Relaxed structures: I4/mmm In(101) on R-3m CuGaO2(11-20)

6 cells of In(101) on 2 of CuGaO2(11-20), with [010] along [2-201]; the film is strained by +2.9% and −0.2% in the plane and −2.1% along its normal. The learned potential PET-MAD placed the film on the substrate, for up to three pairs of terminations. DFT then relaxed up to 6 Å on each side of the interface, with the rest of the substrate held and the rest of the film rigid, and the same atoms of each slab alone.

The interface (30 Cu, 30 Ga, 30 In and 60 O atoms), relaxed in r2SCAN+rVV10:
150
Lattice="-3.4179 5.7267 0 -6.8358 -5.7267 0 0 0 48" pbc="T T F"
O -7.016 -3.874 7.244
O -4.944 -1.865 7.237
O -5.307 1.853 7.244
O -3.235 3.861 7.237
Cu -5.126 -0.007 7.372
Ga -6.836 2.856 7.439
Ga -1.709 2.856 7.439
Cu -3.417 5.72 7.372
Ga -5.982 -2.866 8.611
Ga -4.273 2.861 8.611
O -7.632 -1.833 8.774
O -2.505 -1.833 8.774
O -7.748 1.826 8.778
O -2.621 1.826 8.778
Cu -7.691 -0.004 8.853
Cu -2.565 -0.004 8.853
O -6.849 -3.87 10.201
O -5.111 -1.861 10.198
Cu -10.249 -0.002 10.213
Cu -5.122 -0.002 10.213
O -5.14 1.857 10.201
O -3.402 3.866 10.198
Ga -6.835 2.862 10.255
Ga -1.709 2.862 10.255
Ga -5.981 -2.863 11.663
O -7.686 -1.85 11.706
O -2.559 -1.85 11.706
Cu -7.688 -0.001 11.704
Cu -2.561 -0.001 11.704
O -7.692 1.848 11.706
O -2.565 1.848 11.706
Ga -4.272 2.864 11.663
O -6.836 -3.876 13.165
Ga -3.418 -2.863 13.165
O -5.127 -1.851 13.165
Cu -5.127 0 13.165
Cu 0 0 13.165
O -5.127 1.851 13.165
Ga -1.709 2.863 13.165
O -3.418 3.875 13.165
Ga -5.981 -2.863 14.645
O -7.69 -1.851 14.645
O -2.563 -1.851 14.645
Cu -7.69 0 14.645
Cu -2.563 0 14.645
O -7.69 1.851 14.645
O -2.563 1.851 14.645
Ga -4.272 2.863 14.645
O -6.836 -3.876 16.125
Ga -3.418 -2.863 16.125
O -5.127 -1.851 16.125
Cu -5.127 0 16.125
Cu 0 0 16.125
O -5.127 1.851 16.125
Ga -1.709 2.863 16.125
O -3.418 3.875 16.125
Ga -5.981 -2.863 17.605
O -7.69 -1.851 17.605
O -2.563 -1.851 17.605
Cu -7.69 0 17.605
Cu -2.563 0 17.605
O -7.69 1.851 17.605
O -2.563 1.851 17.605
Ga -4.272 2.863 17.605
O -6.836 -3.876 19.085
Ga -3.418 -2.863 19.085
O -5.127 -1.851 19.085
Cu -5.127 0 19.085
Cu 0 0 19.085
O -5.127 1.851 19.085
Ga -1.709 2.863 19.085
O -3.418 3.875 19.085
Ga -5.981 -2.863 20.565
O -7.69 -1.851 20.565
O -2.563 -1.851 20.565
Cu -7.69 0 20.565
Cu -2.563 0 20.565
O -7.69 1.851 20.565
O -2.563 1.851 20.565
Ga -4.272 2.863 20.565
O -6.836 -3.876 22.045
Ga -3.418 -2.863 22.045
O -5.127 -1.851 22.045
Cu -5.127 0 22.045
Cu 0 0 22.045
O -5.127 1.851 22.045
Ga -1.709 2.863 22.045
O -3.418 3.875 22.045
Ga -5.977 -2.868 23.519
O -2.565 -1.852 23.524
O -7.689 -1.85 23.516
Cu -7.688 -0.002 23.512
Cu -2.564 -0.004 23.513
O -7.686 1.845 23.518
O -2.562 1.845 23.51
Ga -4.273 2.862 23.521
O -6.831 -3.881 24.979
O -5.119 -1.861 24.989
Cu -5.123 -0.008 24.989
O -5.127 1.845 24.985
Ga -6.832 2.852 25
Ga -1.707 2.859 24.979
O -3.42 3.87 24.989
Cu -3.416 5.721 24.981
O -2.568 1.822 26.432
Ga -5.968 -2.872 26.484
O -7.687 -1.863 26.464
O -2.565 -1.868 26.492
Cu -7.69 -0.015 26.469
Cu -2.568 -0.025 26.451
O -7.68 1.833 26.484
Ga -4.276 2.849 26.491
Cu -10.219 -0.026 27.838
Cu -5.115 -0.016 27.834
O -6.854 -3.911 27.872
O -5.103 -1.857 27.905
O -5.128 1.824 27.909
Ga -1.71 2.803 27.901
O -3.371 3.86 27.899
Ga -6.829 2.833 27.978
In -7.852 0.028 29.532
In -2.367 -0.036 29.48
In -6.26 -2.659 29.774
In -3.937 2.628 29.805
In -6.771 2.843 30.868
In -4.987 -0.067 31.261
In -7.007 -5.202 31.552
In -8.832 -2.136 32.048
In -5.918 -2.542 33.034
In -7.464 0.531 32.989
In -4.955 3.755 33.116
In -2.95 0.957 33.161
In -4.737 -3.724 35.643
In -6.446 -0.861 35.643
In -3.028 -0.861 35.643
In -4.737 2.003 35.643
In -1.319 2.003 35.643
In -3.028 4.866 35.643
In -6.466 -2.791 38.212
In -8.174 0.072 38.212
In -4.757 0.072 38.212
In -1.339 0.072 38.212
In -6.466 2.935 38.212
In -3.048 2.935 38.212
In -6.483 -4.716 40.887
In -8.192 -1.853 40.887
In -4.774 -1.853 40.887
In -6.483 1.011 40.887
In -3.065 1.01 40.887
In -4.774 3.874 40.887

The slab of R-3m CuGaO2(11-20) alone (30 Cu, 30 Ga and 60 O atoms), relaxed in r2SCAN+rVV10:
120
Lattice="-3.4179 5.7267 0 -6.8358 -5.7267 0 0 0 34.56" pbc="T T F"
O -7.016 -3.874 6.92
O -4.944 -1.865 6.913
O -5.307 1.853 6.92
O -3.235 3.861 6.913
Cu -5.126 -0.007 7.048
Cu -3.417 5.72 7.048
Ga -6.836 2.856 7.115
Ga -1.709 2.856 7.115
Ga -5.982 -2.866 8.287
Ga -4.273 2.861 8.287
O -7.632 -1.833 8.45
O -2.505 -1.833 8.45
Cu -7.691 -0.004 8.529
Cu -2.565 -0.004 8.529
O -7.748 1.826 8.454
O -2.621 1.826 8.454
O -6.849 -3.87 9.877
O -5.111 -1.861 9.874
Cu -10.249 -0.002 9.889
Cu -5.122 -0.002 9.889
O -5.14 1.857 9.877
Ga -6.835 2.862 9.93
Ga -1.709 2.862 9.93
O -3.402 3.866 9.874
Ga -5.981 -2.863 11.339
Ga -4.272 2.864 11.339
O -7.686 -1.85 11.382
O -2.559 -1.85 11.382
Cu -7.688 -0.001 11.38
Cu -2.561 -0.001 11.38
O -7.692 1.848 11.382
O -2.565 1.848 11.382
O -6.836 -3.876 12.841
Ga -3.418 -2.863 12.841
O -5.127 -1.851 12.841
Cu -5.127 0 12.841
Cu 0 0 12.841
O -5.127 1.851 12.841
Ga -1.709 2.863 12.841
O -3.418 3.875 12.841
Ga -5.981 -2.863 14.321
O -7.69 -1.851 14.321
O -2.563 -1.851 14.321
Cu -7.69 0 14.321
Cu -2.563 0 14.321
O -7.69 1.851 14.321
O -2.563 1.851 14.321
Ga -4.272 2.863 14.321
O -6.836 -3.876 15.801
Ga -3.418 -2.863 15.801
O -5.127 -1.851 15.801
Cu -5.127 0 15.801
Cu 0 0 15.801
O -5.127 1.851 15.801
Ga -1.709 2.863 15.801
O -3.418 3.875 15.801
Ga -5.981 -2.863 17.281
O -7.69 -1.851 17.281
O -2.563 -1.851 17.281
Cu -7.69 0 17.281
Cu -2.563 0 17.281
O -7.69 1.851 17.281
O -2.563 1.851 17.281
Ga -4.272 2.863 17.281
O -6.836 -3.876 18.761
Ga -3.418 -2.863 18.761
O -5.127 -1.851 18.761
Cu -5.127 0 18.761
Cu 0 0 18.761
O -5.127 1.851 18.761
Ga -1.709 2.863 18.761
O -3.418 3.875 18.761
Ga -5.981 -2.863 20.241
O -7.69 -1.851 20.241
O -2.563 -1.851 20.241
Cu -7.69 0 20.241
Cu -2.563 0 20.241
O -7.69 1.851 20.241
O -2.563 1.851 20.241
Ga -4.272 2.863 20.241
O -6.836 -3.876 21.721
Ga -3.418 -2.863 21.721
O -5.127 -1.851 21.721
Cu -5.127 0 21.721
Cu 0 0 21.721
O -5.127 1.851 21.721
Ga -1.709 2.863 21.721
O -3.418 3.875 21.721
Ga -5.981 -2.863 23.217
O -7.686 -1.848 23.184
O -2.56 -1.848 23.184
Cu -7.69 0 23.175
Cu -2.563 0 23.175
O -7.694 1.849 23.184
O -2.568 1.849 23.185
Ga -4.273 2.864 23.216
Ga -3.418 -2.863 24.625
Ga -1.709 2.864 24.625
O -6.848 -3.868 24.69
O -5.114 -1.858 24.689
Cu -5.127 0 24.687
Cu 0 0 24.686
O -5.139 1.859 24.69
O -3.405 3.869 24.69
Cu -7.69 0.001 26.037
Cu -2.563 0.001 26.037
O -7.634 -1.826 26.108
O -2.507 -1.827 26.108
O -7.746 1.828 26.109
O -2.619 1.828 26.109
Ga -5.982 -2.862 26.268
Ga -4.272 2.864 26.269
Ga -3.418 -2.862 27.434
Ga -1.709 2.864 27.434
Cu -5.127 0.001 27.513
Cu 0 0.001 27.513
O -5.312 1.863 27.65
O -7.021 -3.864 27.65
O -4.942 -1.861 27.651
O -3.233 3.865 27.651

The strained slab of I4/mmm In(101) alone (30 In atoms), relaxed in r2SCAN+rVV10:
30
Lattice="-3.4179 5.7267 0 -6.8358 -5.7267 0 0 0 24" pbc="T T F"
In -6.538 -2.964 6.775
In -8.246 -0.1 6.775
In -4.829 -0.1 6.775
In -1.411 -0.101 6.775
In -6.538 2.763 6.775
In -3.12 2.763 6.775
In -6.595 -4.891 9.399
In -8.304 -2.028 9.399
In -4.886 -2.028 9.399
In -6.595 0.835 9.399
In -3.177 0.835 9.399
In -4.886 3.699 9.399
In -4.848 -3.91 11.986
In -6.557 -1.047 11.986
In -3.139 -1.047 11.986
In -4.848 1.816 11.986
In -1.43 1.816 11.986
In -3.139 4.68 11.986
In -6.577 -2.978 14.555
In -8.286 -0.114 14.555
In -4.868 -0.114 14.555
In -1.45 -0.114 14.555
In -6.577 2.749 14.555
In -3.159 2.749 14.555
In -6.594 -4.902 17.23
In -8.303 -2.039 17.23
In -4.885 -2.039 17.23
In -6.594 0.824 17.23
In -3.176 0.824 17.23
In -4.885 3.688 17.23
